Relaxed point defects in Sb3O4F7 (P21/m)

Each is one defect in a periodic cell, named by the atoms that it adds and removes. Nearby atoms may have rearranged, and its site needn't be the most stable one. Unless it was free, the lattice is the bulk crystal's, which may come from another functional.

One interstitial Sb atom (F112O64Sb49, charge +5), loosely relaxed in r2SCAN+rVV10:
225
Lattice="2.4037 7.8299 -6.3074 2.4037 -7.8299 -6.3074 -23.9516 0 -12.6254" pbc="T T T"
O -18.456 1.055 -23.19
O -16.602 -0.928 -22.592
Sb -16.862 1.037 -22.256
F -19.681 -1.031 -21.795
F -19.665 3.067 -21.766
F -15.495 1.012 -21.005
F -17.954 -2.791 -20.597
F -17.991 1.01 -20.599
Sb -20.908 -1.082 -20.355
Sb -20.897 3.118 -20.333
Sb -20.767 -4.885 -20.151
O -20.932 1.021 -19.876
O -21.064 -2.925 -19.772
O -21.036 4.959 -19.738
F -13.679 2.828 -19.558
F -13.645 -1.022 -19.482
O -19.298 -0.851 -19.202
O -19.274 2.867 -19.176
F -16.569 2.801 -19.051
O -19.266 -4.768 -18.959
F -16.668 -0.733 -18.995
Sb -19.125 1.002 -18.884
F -9.462 0.96 -18.839
Sb -12.098 2.854 -18.559
Sb -12.023 -1.023 -18.545
O -12.411 -2.979 -18.123
O -7.687 -1.003 -18.141
O -12.406 0.911 -18.088
Sb -17.683 -4.854 -17.958
Sb -7.929 0.956 -17.713
F -15.248 -2.454 -17.579
O -17.976 -6.804 -17.529
O -17.896 -2.872 -17.498
F -15.359 4.479 -17.549
O -17.995 4.925 -17.525
F -10.596 -1.029 -17.373
F -15.063 0.657 -17.382
O -17.727 1.122 -17.446
O -20.381 1.009 -17.294
F -10.714 2.925 -17.337
Sb -16.988 3.284 -17.307
Sb -16.786 -1.281 -17.229
O -20.714 -2.655 -17.094
O -20.762 4.7 -17.041
O -13.429 -4.906 -16.942
O -13.396 2.853 -16.839
F -16.28 -4.823 -16.725
O -13.195 -1.061 -16.735
F -16.337 6.815 -16.678
F -6.428 0.957 -16.633
Sb -13.377 -3.009 -16.358
Sb -13.531 4.821 -16.402
O -18.96 -4.834 -16.274
F -9.106 -2.989 -16.263
Sb -13.43 0.899 -16.313
F -9.108 0.974 -16.262
O -18.643 -0.911 -16.242
O -18.72 3.007 -16.155
Sb -19.295 -2.882 -15.896
F -4.704 -0.982 -15.867
F -16.007 2.638 -15.897
Sb -19.341 4.97 -15.857
Sb -19.069 1.031 -15.783
F -16.022 -0.877 -15.619
F -21.975 -0.95 -15.305
F -11.883 0.989 -15.334
F -21.949 2.976 -15.283
F -12.066 4.861 -15.305
F -14.992 -6.882 -15.162
F -14.789 -3.123 -15.154
F -11.957 -3.1 -15.217
F -14.866 4.942 -15.112
F -7.75 -0.998 -15.028
F -7.724 2.916 -15.012
F -17.757 -2.93 -14.824
Sb -3.175 -0.981 -14.821
F -14.528 0.947 -14.803
F -17.759 5.01 -14.847
F -10.37 -4.991 -14.569
F -10.393 -1.028 -14.603
F -17.665 1.019 -14.581
F -10.373 2.954 -14.59
F -20.378 0.999 -14.452
O -3.427 0.978 -14.392
F -20.35 -2.95 -14.349
F -6.154 -2.926 -13.871
F -13.46 -4.986 -13.785
F -13.468 -1.194 -13.771
Sb -23.175 -0.911 -13.847
F -6.146 0.964 -13.85
F -13.403 3.041 -13.779
F -13.45 6.84 -13.812
F -1.643 -0.979 -13.704
Sb -8.828 -4.925 -13.517
Sb -8.86 -1.006 -13.535
Sb -8.841 2.915 -13.525
O -23.388 1.017 -13.354
F -16.023 2.934 -13.321
F -16.092 -1.066 -13.245
O -9.129 -6.878 -13.084
O -9.174 -2.965 -13.127
F -18.914 -0.968 -13.08
O -4.358 -0.981 -13.115
O -9.2 0.954 -13.143
O -4.369 2.936 -13.12
F -18.925 2.993 -13.11
O -9.149 4.872 -13.103
Sb -4.682 -2.939 -12.716
O -21.653 -0.97 -12.688
Sb -4.665 0.978 -12.708
Sb -4.685 4.896 -12.716
F -11.894 -3.002 -12.516
F -11.935 0.952 -12.546
F -0.082 1 -12.465
F -11.876 4.882 -12.533
F -7.367 -4.893 -12.36
F -7.411 -0.987 -12.363
F -7.394 2.896 -12.35
F -7.366 6.824 -12.356
Sb -14.479 2.861 -12.274
Sb -14.52 -1.038 -12.242
O -10.14 -1.005 -11.877
O -14.846 0.918 -11.855
O -10.123 2.91 -11.864
O -10.084 -4.918 -11.838
O -14.918 -3.021 -11.836
Sb 3.987 1.019 -11.758
F -3.141 -2.969 -11.667
F -3.114 0.986 -11.669
F -3.143 4.923 -11.669
Sb -20.102 -0.92 -11.647
F -17.496 0.952 -11.531
Sb -10.346 -2.964 -11.418
Sb -10.377 0.953 -11.442
Sb -10.341 4.87 -11.414
F 1.263 -1.001 -11.275
F 1.277 3.003 -11.269
F -5.786 -6.851 -11.222
F -5.798 -2.942 -11.225
F -5.764 0.969 -11.203
F -5.798 4.895 -11.223
F -13.138 -1.068 -11.019
F -1.456 -1.05 -10.997
F -13.117 2.896 -11.025
F -1.438 3.041 -11.002
F -1.331 -4.855 -10.886
O -15.867 -1.076 -10.604
F -8.825 -2.931 -10.367
F -8.86 0.95 -10.382
F -8.832 4.857 -10.346
F 2.907 -2.943 -10.214
Sb -16.136 0.927 -10.225
F 2.895 1.02 -10.238
F -4.434 -4.897 -9.988
F -4.436 -1.014 -9.994
F -11.539 0.939 -9.981
F -4.438 2.97 -9.999
F -4.434 6.862 -9.989
F -11.499 -2.956 -9.948
Sb -0.004 -0.96 -9.875
Sb 0.008 2.967 -9.871
Sb 0.133 -4.877 -9.766
F -7.107 -4.902 -9.567
F -7.109 -0.977 -9.581
F -7.109 2.923 -9.584
O -0.334 1.004 -9.505
O -0.125 -2.908 -9.365
O -0.141 4.916 -9.376
F -14.677 0.933 -9.095
F -2.866 -6.827 -8.882
F -2.857 -2.963 -8.906
F -3.002 0.99 -8.948
F -2.871 4.948 -8.905
F -10.138 -0.99 -8.707
O 1.5 -0.728 -8.668
O 1.51 2.781 -8.656
F -10.135 2.903 -8.711
O 1.666 -4.93 -8.604
Sb -5.581 -4.894 -8.516
Sb -5.588 -0.982 -8.524
Sb -5.589 2.937 -8.527
F -12.783 -0.983 -8.25
O -1.187 -0.952 -8.183
O -1.19 2.959 -8.188
O -1.079 -4.863 -8.081
O -5.844 -2.937 -8.092
O -5.835 0.978 -8.096
O -5.84 4.893 -8.092
O -1.099 6.869 -8.096
Sb -1.557 1.005 -7.797
Sb -1.445 -6.826 -7.7
Sb -1.447 -2.91 -7.71
Sb -1.454 4.916 -7.719
F -8.561 -2.951 -7.562
F -8.556 0.97 -7.561
F -4.052 -4.883 -7.396
F -4.059 -0.986 -7.403
F -4.059 2.946 -7.407
Sb -11.234 -1.001 -7.204
O -6.784 -0.978 -6.829
O -6.786 2.934 -6.832
O 0.192 -6.846 -6.681
O 0.194 -2.805 -6.683
O 0.081 1.027 -6.742
O 0.203 4.835 -6.702
Sb -7.081 0.979 -6.411
F -2.471 -2.862 -6.163
F -2.536 0.992 -6.224
F -2.469 4.852 -6.166
O 1.961 -0.894 -5.921
O 1.972 2.93 -5.906
O 1.975 -4.838 -5.805
O 1.995 6.877 -5.786
Sb 1.52 1.017 -5.606
Sb 1.591 -2.894 -5.454
F -5.534 0.981 -5.367
Sb 1.577 4.935 -5.449
F -1.039 -0.861 -4.889
F -1.049 2.871 -4.899
F -3.73 -0.968 -4.595
F 0.535 -2.87 -3.901
F 0.818 1.018 -3.889
Sb -2.276 -0.945 -3.462
O -2.579 1.003 -3.062
O -0.758 -0.921 -2.277

One interstitial Sb atom (F112O64Sb49, charge +4, atomic moments summing to 0.9 μB), loosely relaxed in r2SCAN+rVV10:
225
Lattice="2.4037 7.8299 -6.3074 2.4037 -7.8299 -6.3074 -23.9516 0 -12.6254" pbc="T T T"
O -18.475 1.028 -23.174
O -16.617 -0.922 -22.562
Sb -16.873 1.054 -22.241
F -19.678 -1.012 -21.779
F -19.68 3.044 -21.775
F -15.487 1.03 -21.01
F -18.03 -2.82 -20.6
F -17.996 1.049 -20.57
Sb -20.893 -1.074 -20.334
Sb -20.897 3.132 -20.338
Sb -20.767 -4.881 -20.142
O -20.943 1.032 -19.887
O -21.079 -2.922 -19.775
O -21.083 4.974 -19.762
F -13.667 2.804 -19.561
F -13.617 -1.018 -19.494
F -16.492 -0.843 -19.273
O -19.28 -0.836 -19.184
O -19.301 2.904 -19.176
F -16.589 2.884 -19.071
O -19.274 -4.759 -18.965
Sb -19.135 1.032 -18.874
F -9.453 0.954 -18.842
Sb -12.085 2.845 -18.566
Sb -12.003 -1.032 -18.547
O -12.381 -2.989 -18.142
O -7.681 -1.008 -18.138
O -12.365 0.906 -18.088
Sb -17.717 -4.837 -17.913
Sb -7.931 0.951 -17.712
F -15.13 -2.616 -17.639
O -18.022 -6.804 -17.533
O -17.76 1.229 -17.458
F -15.355 4.476 -17.54
O -18.002 4.928 -17.471
O -17.887 -2.886 -17.447
Sb -16.657 -1.277 -17.405
F -10.569 -1.038 -17.377
F -15.016 0.733 -17.441
F -10.687 2.93 -17.354
O -20.416 1.045 -17.294
Sb -17.031 3.26 -17.305
O -20.706 -2.718 -17.105
O -20.746 4.756 -17.066
O -13.408 -4.928 -16.971
O -13.192 -1.064 -16.763
O -13.362 2.851 -16.844
F -16.299 -4.895 -16.688
F -16.351 6.844 -16.662
F -6.425 0.955 -16.635
Sb -13.417 -3.021 -16.404
Sb -13.551 4.814 -16.434
F -9.107 -2.999 -16.265
Sb -13.426 0.894 -16.328
F -9.101 0.97 -16.255
O -18.996 -4.825 -16.25
O -18.759 -0.878 -16.171
O -18.765 3.015 -16.098
Sb -19.283 -2.814 -15.871
F -4.695 -0.98 -15.862
F -16.004 2.663 -15.898
Sb -19.357 4.964 -15.82
F -15.896 -1.013 -15.698
Sb -19.099 1.013 -15.74
F -11.974 -3.113 -15.279
F -21.989 -0.919 -15.301
F -11.881 0.973 -15.338
F -21.979 2.984 -15.299
F -12.075 4.873 -15.344
F -14.964 -6.899 -15.175
F -14.759 -3.2 -15.132
F -14.846 4.943 -15.104
F -7.75 -1.005 -15.033
F -7.721 2.916 -15.013
Sb -3.169 -0.979 -14.81
F -14.533 0.944 -14.827
F -17.798 5.024 -14.779
F -17.802 -2.946 -14.737
F -10.367 -4.985 -14.569
F -10.396 -1.046 -14.603
F -17.656 1.036 -14.583
F -10.372 2.96 -14.599
F -20.41 -2.935 -14.373
F -20.415 1.05 -14.419
O -3.426 0.98 -14.38
F -6.153 -2.923 -13.86
F -13.432 -5.02 -13.781
F -13.462 -1.199 -13.796
Sb -23.182 -0.902 -13.839
F -6.145 0.963 -13.845
F -13.383 3.023 -13.794
F -13.419 6.841 -13.807
F -1.645 -0.981 -13.691
Sb -8.829 -4.929 -13.515
Sb -8.862 -1.012 -13.539
Sb -8.845 2.911 -13.53
F -16.099 -1.076 -13.283
O -23.384 1.02 -13.338
F -16.009 2.939 -13.34
O -9.202 0.95 -13.152
O -9.127 -6.882 -13.085
O -9.16 -2.97 -13.121
F -18.948 -0.958 -13.053
O -4.356 -0.979 -13.108
O -4.37 2.938 -13.116
F -18.948 2.996 -13.058
O -9.139 4.868 -13.1
Sb -4.679 -2.937 -12.707
O -21.68 -1.03 -12.668
Sb -4.665 0.98 -12.701
Sb -4.681 4.898 -12.708
F -11.926 0.941 -12.563
F -11.882 -3.007 -12.54
F -0.087 1.005 -12.465
F -11.864 4.876 -12.549
F -7.367 -4.902 -12.355
F -7.411 -0.981 -12.368
F -7.396 2.888 -12.354
Sb -14.532 -1.05 -12.278
Sb -14.469 2.854 -12.292
F -7.367 6.825 -12.35
O -14.915 -3.03 -11.864
O -10.135 -1.01 -11.879
O -14.834 0.906 -11.887
O -10.12 2.905 -11.868
O -10.081 -4.923 -11.836
Sb 3.982 1.025 -11.751
F -3.146 -2.964 -11.651
F -3.124 0.99 -11.652
F -3.145 4.921 -11.655
Sb -20.134 -0.921 -11.617
F -17.485 0.942 -11.558
Sb -10.353 -2.967 -11.423
Sb -10.383 0.948 -11.449
Sb -10.344 4.864 -11.417
F 1.255 -0.991 -11.277
F 1.26 3.007 -11.275
F -5.783 -6.854 -11.214
F -5.801 -2.94 -11.221
F -5.77 0.97 -11.202
F -5.798 4.894 -11.218
F -13.138 -1.076 -11.062
F -13.09 2.875 -11.056
F -1.444 -1.042 -10.984
F -1.445 3.041 -10.99
F -1.326 -4.843 -10.883
O -15.87 -1.083 -10.637
F -8.836 -2.933 -10.362
F -8.863 0.948 -10.39
Sb -16.129 0.918 -10.255
F -8.837 4.848 -10.344
F 2.911 -2.932 -10.204
F 2.869 1.018 -10.243
F -4.433 -4.894 -9.98
F -11.508 -2.947 -9.955
F -4.436 -1.007 -9.988
F -11.538 0.928 -9.984
F -4.439 2.967 -9.992
F -4.432 6.859 -9.979
Sb 0.011 -0.956 -9.861
Sb 0.008 2.975 -9.864
Sb 0.138 -4.873 -9.758
F -7.099 -4.901 -9.564
F -7.103 -0.975 -9.575
F -7.102 2.925 -9.579
O -0.315 1.009 -9.492
O -0.13 -2.906 -9.357
O -0.146 4.925 -9.368
F -14.66 0.909 -9.134
F -2.876 -6.823 -8.867
F -2.849 -2.957 -8.898
F -2.977 0.997 -8.927
F -2.867 4.944 -8.901
F -10.128 -0.99 -8.701
O 1.507 -0.784 -8.658
O 1.503 2.83 -8.658
F -10.128 2.895 -8.706
O 1.659 -4.947 -8.596
Sb -5.577 -4.891 -8.506
Sb -5.583 -0.979 -8.514
Sb -5.584 2.938 -8.516
F -12.777 -0.992 -8.252
O -1.184 -0.947 -8.173
O -1.186 2.964 -8.175
O -1.089 -4.86 -8.081
O -5.845 -2.935 -8.082
O -5.837 0.98 -8.086
O -5.841 4.894 -8.081
O -1.111 6.877 -8.098
Sb -1.526 1.009 -7.777
Sb -1.441 -6.82 -7.696
Sb -1.436 -2.906 -7.699
Sb -1.449 4.924 -7.708
F -8.56 -2.946 -7.55
F -8.556 0.969 -7.548
F -4.054 -4.875 -7.386
F -4.059 -0.981 -7.397
F -4.058 2.947 -7.4
Sb -11.232 -1.005 -7.203
O -6.78 -0.976 -6.821
O -6.785 2.936 -6.825
O 0.188 -6.833 -6.681
O 0.109 1.013 -6.737
O 0.167 4.869 -6.658
O 0.177 -2.822 -6.646
Sb -7.077 0.981 -6.402
F -2.492 -2.863 -6.172
F -2.521 0.999 -6.213
F -2.498 4.863 -6.176
O 1.968 -0.89 -5.91
O 1.95 2.95 -5.915
O 1.957 -4.842 -5.808
O 1.962 6.887 -5.797
Sb 1.547 1.029 -5.582
Sb 1.601 -2.891 -5.439
F -5.536 0.987 -5.353
Sb 1.58 4.943 -5.442
F -1.052 -0.873 -4.895
F -1.057 2.889 -4.901
F -3.728 -0.973 -4.595
F 0.532 -2.859 -3.89
F 0.792 1.027 -3.887
Sb -2.275 -0.939 -3.457
O -2.602 1.009 -3.072
O -0.763 -0.866 -2.282

F in place of one Sb atom (F113O64Sb47, charge +2), loosely relaxed in r2SCAN+rVV10:
224
Lattice="2.4037 7.8299 -6.3074 2.4037 -7.8299 -6.3074 -23.9516 0 -12.6254" pbc="T T T"
O -18.363 1.123 -23.248
F -19.639 0.893 -22.724
O -16.655 -0.98 -22.313
Sb -16.833 0.968 -21.861
F -19.516 -1.118 -21.375
F -19.534 2.982 -21.407
F -15.356 0.959 -20.757
F -18.093 0.952 -20.469
F -17.98 -3.003 -20.365
Sb -20.743 -1.013 -19.958
Sb -20.732 2.918 -19.962
Sb -20.826 -4.96 -19.872
F -13.606 -0.972 -19.869
O -21.113 4.834 -19.653
O -21.135 -2.934 -19.646
O -20.955 0.957 -19.476
F -16.646 -0.945 -19.181
F -16.634 2.881 -19.173
F -9.396 0.979 -19.07
Sb -12.083 -0.981 -18.795
O -19.235 6.732 -18.772
O -19.28 -4.844 -18.744
O -19.342 -1.096 -18.681
O -19.324 3.013 -18.69
O -12.395 -2.938 -18.395
O -12.375 0.977 -18.382
O -21.812 6.724 -18.172
F -15.106 -2.949 -17.877
F -15.078 0.974 -17.905
Sb -7.944 0.977 -17.886
F -15.105 4.903 -17.867
Sb -17.718 -4.894 -17.672
Sb -17.742 -0.99 -17.674
Sb -17.731 2.92 -17.666
Sb -17.707 6.826 -17.656
F -10.635 -0.989 -17.613
F -10.634 2.942 -17.619
O -18.099 -6.865 -17.269
O -18.08 0.964 -17.285
O -17.991 -2.954 -17.218
O -17.978 4.887 -17.197
O -13.347 -4.896 -17.134
O -13.345 -0.982 -17.13
O -13.346 2.935 -17.131
O -20.752 -2.934 -16.81
F -6.423 0.977 -16.817
O -20.733 4.768 -16.78
Sb -13.619 -2.938 -16.717
O -20.829 0.98 -16.692
Sb -13.62 0.977 -16.715
Sb -13.613 4.891 -16.712
F -16.311 -0.956 -16.482
F -16.291 2.893 -16.485
F -16.341 -4.963 -16.42
F -9.082 -2.948 -16.416
F -9.084 0.977 -16.414
F -16.35 6.909 -16.386
O -19.013 -4.912 -15.984
O -18.989 -0.993 -15.977
O -18.953 2.922 -15.957
F -4.694 -0.98 -15.946
Sb -19.287 -2.938 -15.586
F -12.109 -2.94 -15.638
Sb -19.288 0.966 -15.586
F -12.116 0.977 -15.628
Sb -19.269 4.87 -15.563
F -12.103 4.892 -15.634
F -14.779 -2.948 -15.256
F -14.784 0.972 -15.259
F -14.747 -6.85 -15.234
F -7.669 -0.985 -15.15
F -7.674 2.942 -15.156
F -14.77 4.895 -15.248
F -22.089 -1.101 -15.112
F -22.157 3.015 -15.107
Sb -3.178 -0.98 -14.879
F -10.325 -4.898 -14.738
F -10.335 -0.985 -14.749
F -10.34 2.935 -14.748
F -17.787 -2.982 -14.495
F -17.755 0.953 -14.543
O -3.439 0.985 -14.472
F -17.773 4.953 -14.473
F -20.4 -2.932 -14.079
F -20.373 0.97 -14.056
F -13.362 -4.888 -13.973
F -13.379 -0.988 -13.984
F -13.382 2.935 -13.989
F -13.362 6.844 -13.972
F -6.127 -2.936 -13.94
F -6.126 0.986 -13.946
Sb -8.803 -4.896 -13.67
Sb -8.813 -0.982 -13.681
F -1.673 -0.953 -13.74
Sb -8.814 2.934 -13.684
F -16.013 -4.905 -13.563
Sb -23.189 -0.982 -13.584
F -16.025 -0.985 -13.564
F -16.033 2.932 -13.566
O -23.16 0.946 -13.442
O -9.095 -6.852 -13.25
O -9.1 -2.937 -13.258
O -9.108 0.977 -13.268
O -9.101 4.892 -13.262
O -4.378 -0.969 -13.19
O -4.368 2.941 -13.193
F -11.802 -2.941 -12.766
Sb -4.676 -2.927 -12.762
F -18.958 -0.967 -12.805
F -11.807 0.979 -12.769
Sb -4.667 0.987 -12.777
F -18.97 2.9 -12.822
F -11.803 4.893 -12.766
Sb -4.674 4.898 -12.768
Sb -14.489 -4.897 -12.491
F -7.354 -4.888 -12.482
Sb -14.499 -0.983 -12.497
F -7.365 -0.97 -12.492
F 3.157 0.504 -12.541
F -0.29 0.987 -12.534
Sb -14.503 2.934 -12.502
F -7.364 2.929 -12.5
F -0.153 -2.883 -12.353
O -14.797 -2.939 -12.083
O -14.79 0.976 -12.085
O -10.055 -4.895 -11.995
O -10.067 -0.979 -12.005
O -10.064 2.936 -12.005
O -10.056 6.85 -11.997
F -3.15 -2.91 -11.695
F -3.131 0.985 -11.722
F -3.152 4.891 -11.697
Sb -10.35 -2.937 -11.582
F -17.493 0.976 -11.559
Sb -10.352 0.98 -11.586
Sb -10.349 4.892 -11.583
F -5.769 -6.848 -11.258
F -5.807 -2.884 -11.283
F -13.046 -0.981 -11.319
F -5.775 0.995 -11.282
F -13.047 2.935 -11.329
F -5.811 4.845 -11.295
F 1.275 -0.806 -11.13
F 1.22 2.944 -11.096
F -1.284 -4.78 -10.803
O -15.749 -0.98 -10.821
F -1.327 -1.043 -10.655
F -1.369 3.051 -10.601
F -8.826 -2.922 -10.516
F -8.825 0.978 -10.525
F -8.825 4.886 -10.518
Sb -16.008 0.979 -10.401
F -4.435 -4.823 -10.052
F -11.486 -2.934 -10.107
F 2.904 -2.929 -10.068
F -11.483 0.981 -10.107
F -4.369 -0.944 -9.984
F -4.357 2.94 -9.97
F -4.44 6.78 -10.046
F -7.096 -4.88 -9.64
Sb 0.147 -4.866 -9.63
F -7.039 -0.96 -9.616
Sb 0.195 -0.943 -9.597
F -7.034 2.931 -9.613
Sb 0.163 2.954 -9.556
F -14.491 0.979 -9.332
O -0.045 -2.916 -9.169
O -0.232 0.999 -9.236
O -0.06 4.918 -9.112
F -3.048 -6.859 -9.006
F -2.799 -2.832 -8.829
F -10.067 -0.972 -8.835
F -10.063 2.933 -8.831
F -2.774 4.898 -8.757
Sb -5.577 -4.881 -8.576
F -2.86 0.997 -8.647
Sb -5.534 -0.97 -8.53
O 1.755 -0.769 -8.529
O 1.735 2.724 -8.508
Sb -5.531 2.942 -8.523
F -12.73 -0.978 -8.434
O 1.51 -5.102 -8.301
O -1.261 -4.862 -8.087
O -5.821 -2.929 -8.132
O -5.811 0.987 -8.111
O -5.829 4.9 -8.127
O -1.052 -0.967 -7.915
O -1.058 2.961 -7.868
O -1.143 6.913 -7.948
Sb -1.669 -6.828 -7.777
F -8.525 -2.934 -7.644
Sb -1.431 -2.907 -7.565
F -8.524 0.984 -7.617
F -4.059 -4.903 -7.453
Sb -1.385 0.992 -7.509
Sb -1.402 4.922 -7.5
Sb -11.209 -0.978 -7.365
F -4.078 -0.982 -7.337
F -4.076 2.972 -7.329
O -6.777 -0.974 -6.861
O -6.773 2.944 -6.852
O -0.112 -6.285 -6.542
O 0.115 -3.022 -6.456
O 0.244 0.958 -6.523
Sb -7.065 0.986 -6.449
O 0.144 5.015 -6.407
F -9.759 -0.987 -6.179
F -2.585 -2.929 -6.112
F -2.448 0.989 -5.977
O 1.9 -1.007 -5.669
O 1.899 2.92 -5.674
O 1.974 -4.856 -5.615
F -5.533 0.98 -5.387
Sb 1.618 -2.967 -5.279
Sb 1.649 4.865 -5.254
Sb 1.649 0.959 -5.248
F -1.082 -1.019 -4.773
F -1.034 2.974 -4.753
F -3.728 -1.086 -4.39
F 0.488 -2.943 -3.775
F 0.444 0.957 -3.811
Sb -2.238 -0.973 -3.293
O -2.687 0.993 -3.013
O -0.813 -0.827 -2.043

Sb in place of one F atom (F111O64Sb49, charge +3, atomic moments summing to 0.9 μB), loosely relaxed in r2SCAN+rVV10:
224
Lattice="2.4037 7.8299 -6.3074 2.4037 -7.8299 -6.3074 -23.9516 0 -12.6254" pbc="T T T"
O -18.112 0.973 -23.133
O -16.442 -0.982 -22.36
Sb -16.66 0.978 -21.917
F -19.5 -1.017 -21.529
F -19.502 2.968 -21.531
F -15.189 0.982 -20.802
F -17.958 -2.967 -20.527
F -17.879 0.98 -20.478
Sb -20.646 -4.897 -20.02
Sb -20.612 -0.985 -20.016
Sb -20.61 2.938 -20.015
F -13.557 -0.986 -19.949
O -21.035 -2.942 -19.697
O -21.036 4.896 -19.699
O -20.923 0.977 -19.619
F -16.534 -0.989 -19.251
F -16.529 2.944 -19.249
F -9.423 0.984 -19.109
Sb -12.04 -0.981 -18.874
O -19.185 -4.861 -18.839
O -19.218 -1.034 -18.775
O -19.216 2.993 -18.775
O -12.328 -2.938 -18.464
O -12.321 0.978 -18.46
F -15.031 -2.92 -17.975
F -15.019 0.973 -17.979
F -15.033 4.885 -17.974
Sb -8.007 0.982 -17.895
Sb -17.615 -4.893 -17.753
Sb -17.614 6.847 -17.753
Sb -17.617 -0.982 -17.738
F -10.573 -0.984 -17.695
Sb -17.615 2.935 -17.738
F -10.579 2.939 -17.69
O -17.946 0.977 -17.352
O -17.874 -6.852 -17.311
O -17.908 -2.936 -17.318
O -17.905 4.89 -17.317
O -13.3 -4.894 -17.217
O -13.276 -0.979 -17.201
O -13.283 2.936 -17.205
O -20.658 -2.913 -16.87
O -20.655 4.871 -16.874
Sb -13.568 -2.938 -16.792
O -20.707 0.976 -16.82
Sb -13.562 0.979 -16.79
F -6.477 0.98 -16.826
Sb -13.569 4.896 -16.792
F -16.182 -4.882 -16.556
F -16.183 6.839 -16.554
F -16.19 -0.962 -16.542
F -16.185 2.912 -16.543
F -9.142 -2.987 -16.419
F -9.106 0.984 -16.391
O -18.849 -4.892 -16.055
O -18.877 -0.975 -16.067
O -18.876 2.931 -16.068
F -4.852 -1.039 -15.896
F -12.054 -2.956 -15.716
Sb -19.168 -2.935 -15.674
Sb -19.178 0.979 -15.676
F -12.047 0.982 -15.714
Sb -19.168 4.891 -15.674
F -12.057 4.909 -15.715
F -14.708 -6.853 -15.321
F -14.708 -2.935 -15.319
F -22.039 -0.977 -15.295
F -14.707 0.975 -15.321
F -22.039 2.932 -15.296
F -14.709 4.892 -15.319
F -7.772 -1.066 -15.166
F -7.776 3.031 -15.165
F -10.44 -1.007 -14.795
F -10.445 2.968 -14.792
F -10.356 -4.888 -14.747
Sb -3.478 -0.975 -14.675
F -17.693 0.98 -14.569
F -17.704 -2.926 -14.54
F -17.705 4.878 -14.537
O -3.826 0.981 -14.317
F -20.36 -2.914 -14.217
O -3.516 -2.882 -14.179
F -20.357 0.983 -14.206
F -6.524 0.988 -14.185
F -13.321 -0.981 -14.052
F -13.319 2.943 -14.05
F -13.302 -4.894 -14.037
F -13.303 6.858 -14.038
F -6.224 -2.988 -13.865
Sb -8.862 -4.895 -13.651
Sb -23.05 -0.978 -13.713
F -15.98 -0.983 -13.652
Sb -8.941 -0.983 -13.713
F -15.977 2.937 -13.654
Sb -8.944 2.945 -13.711
F -15.96 -4.89 -13.644
F -0.231 0.982 -13.616
O -23.366 0.978 -13.299
O -9.191 0.981 -13.307
O -9.128 -6.849 -13.236
O -9.115 -2.929 -13.236
F -2.114 -0.649 -13.244
F -2.117 2.61 -13.239
O -9.118 4.891 -13.235
O -4.732 -0.94 -13.05
O -4.733 2.904 -13.05
F -18.918 -0.975 -12.944
F -18.918 2.933 -12.944
F -11.812 -2.94 -12.828
F -11.853 0.983 -12.815
Sb -5.291 0.982 -12.819
F -11.813 4.898 -12.828
Sb -14.445 -4.894 -12.567
Sb -4.894 -2.959 -12.57
Sb -14.462 -0.979 -12.579
F -7.398 -0.888 -12.578
Sb -14.461 2.934 -12.579
F -7.405 2.856 -12.572
Sb -4.9 4.924 -12.574
F -7.391 -4.895 -12.455
O -21.587 -1.011 -12.534
O 2.599 0.973 -12.463
F -0.105 -2.69 -12.427
O -14.733 -2.936 -12.156
O -14.74 0.978 -12.163
O -10.087 -4.887 -11.98
O -10.109 -0.973 -12.02
O -10.109 2.936 -12.017
O -10.089 6.85 -11.981
Sb -1.592 0.98 -11.798
F -17.436 0.975 -11.671
Sb -10.417 -2.932 -11.589
Sb -10.43 0.982 -11.607
F -3.621 0.982 -11.596
Sb -10.419 4.896 -11.588
F -3.383 -2.757 -11.498
Sb 4.295 0.978 -11.513
F -3.393 4.73 -11.496
F -12.997 -0.973 -11.401
F -13 2.929 -11.396
F 0.901 -0.584 -11.224
F -6.118 0.985 -11.174
F 0.908 2.544 -11.222
F -5.895 -6.848 -11.07
F -5.992 -2.978 -11.074
F -6.003 4.935 -11.081
F -1.15 -4.742 -10.901
O -15.7 -0.978 -10.907
F -8.88 0.978 -10.566
F -8.895 -2.892 -10.51
F -1.491 -0.9 -10.548
Sb -15.974 0.979 -10.489
F -1.487 2.861 -10.546
F -8.901 4.859 -10.504
F 2.94 -2.9 -10.176
F -11.543 -2.881 -10.112
F -11.514 0.982 -10.099
F 3.143 0.976 -10.021
Sb 0.365 -4.803 -9.816
F -4.503 -0.932 -9.805
F -4.506 2.892 -9.806
F -4.462 -5.002 -9.558
F -7.255 -4.825 -9.587
F -4.467 6.958 -9.566
Sb 0.225 -0.963 -9.497
Sb 0.228 2.92 -9.496
F -7.118 -0.998 -9.364
F -14.456 0.983 -9.418
F -7.122 2.959 -9.36
O -0.062 -2.889 -9.3
O -0.261 0.979 -9.252
O -0.058 4.848 -9.297
F -10.077 -0.95 -8.78
F -10.075 2.911 -8.777
F -2.781 -2.969 -8.706
F -2.774 4.925 -8.716
O 1.83 -0.889 -8.579
F -2.838 0.983 -8.592
O 1.832 2.844 -8.578
O 1.651 -5.057 -8.441
Sb -5.881 -4.893 -8.365
F -12.761 -0.982 -8.445
Sb -5.605 -0.981 -8.297
Sb -5.605 2.943 -8.298
O -1.011 -4.933 -8.196
O -1.012 6.893 -8.198
O -5.92 -2.985 -7.872
O -1.061 -1.006 -7.905
O -5.843 0.981 -7.862
O -1.056 2.963 -7.902
Sb -0.745 -6.849 -7.733
F -8.63 -2.881 -7.566
Sb -1.303 4.967 -7.55
Sb -1.305 -3.008 -7.547
F -8.53 0.983 -7.498
Sb -1.346 0.98 -7.439
Sb -11.268 -0.975 -7.346
F -4.109 -1.06 -7.183
F -4.11 3.021 -7.182
O -6.823 -0.988 -6.613
O 0.337 0.975 -6.627
O -6.82 2.953 -6.61
O 0.234 -3.123 -6.488
O 0.232 5.081 -6.485
F -9.794 -0.971 -6.155
Sb -7.164 0.982 -6.241
F -2.506 -3.178 -6.113
F -2.449 0.979 -5.937
O 1.975 -0.991 -5.788
O 1.975 2.946 -5.789
O 2.05 -4.905 -5.711
O 2.051 6.86 -5.71
Sb 1.762 -2.943 -5.318
Sb 1.772 0.978 -5.34
Sb 1.762 4.899 -5.32
F -5.67 0.981 -5.119
F -0.93 -1.101 -5.031
F -0.931 3.055 -5.034
F -3.551 -1.133 -4.597
F 0.491 0.976 -3.955
F 0.537 -2.972 -3.868
Sb -2.039 -1.067 -3.508
O -2.419 0.979 -3.269
O -0.754 -0.816 -2.131
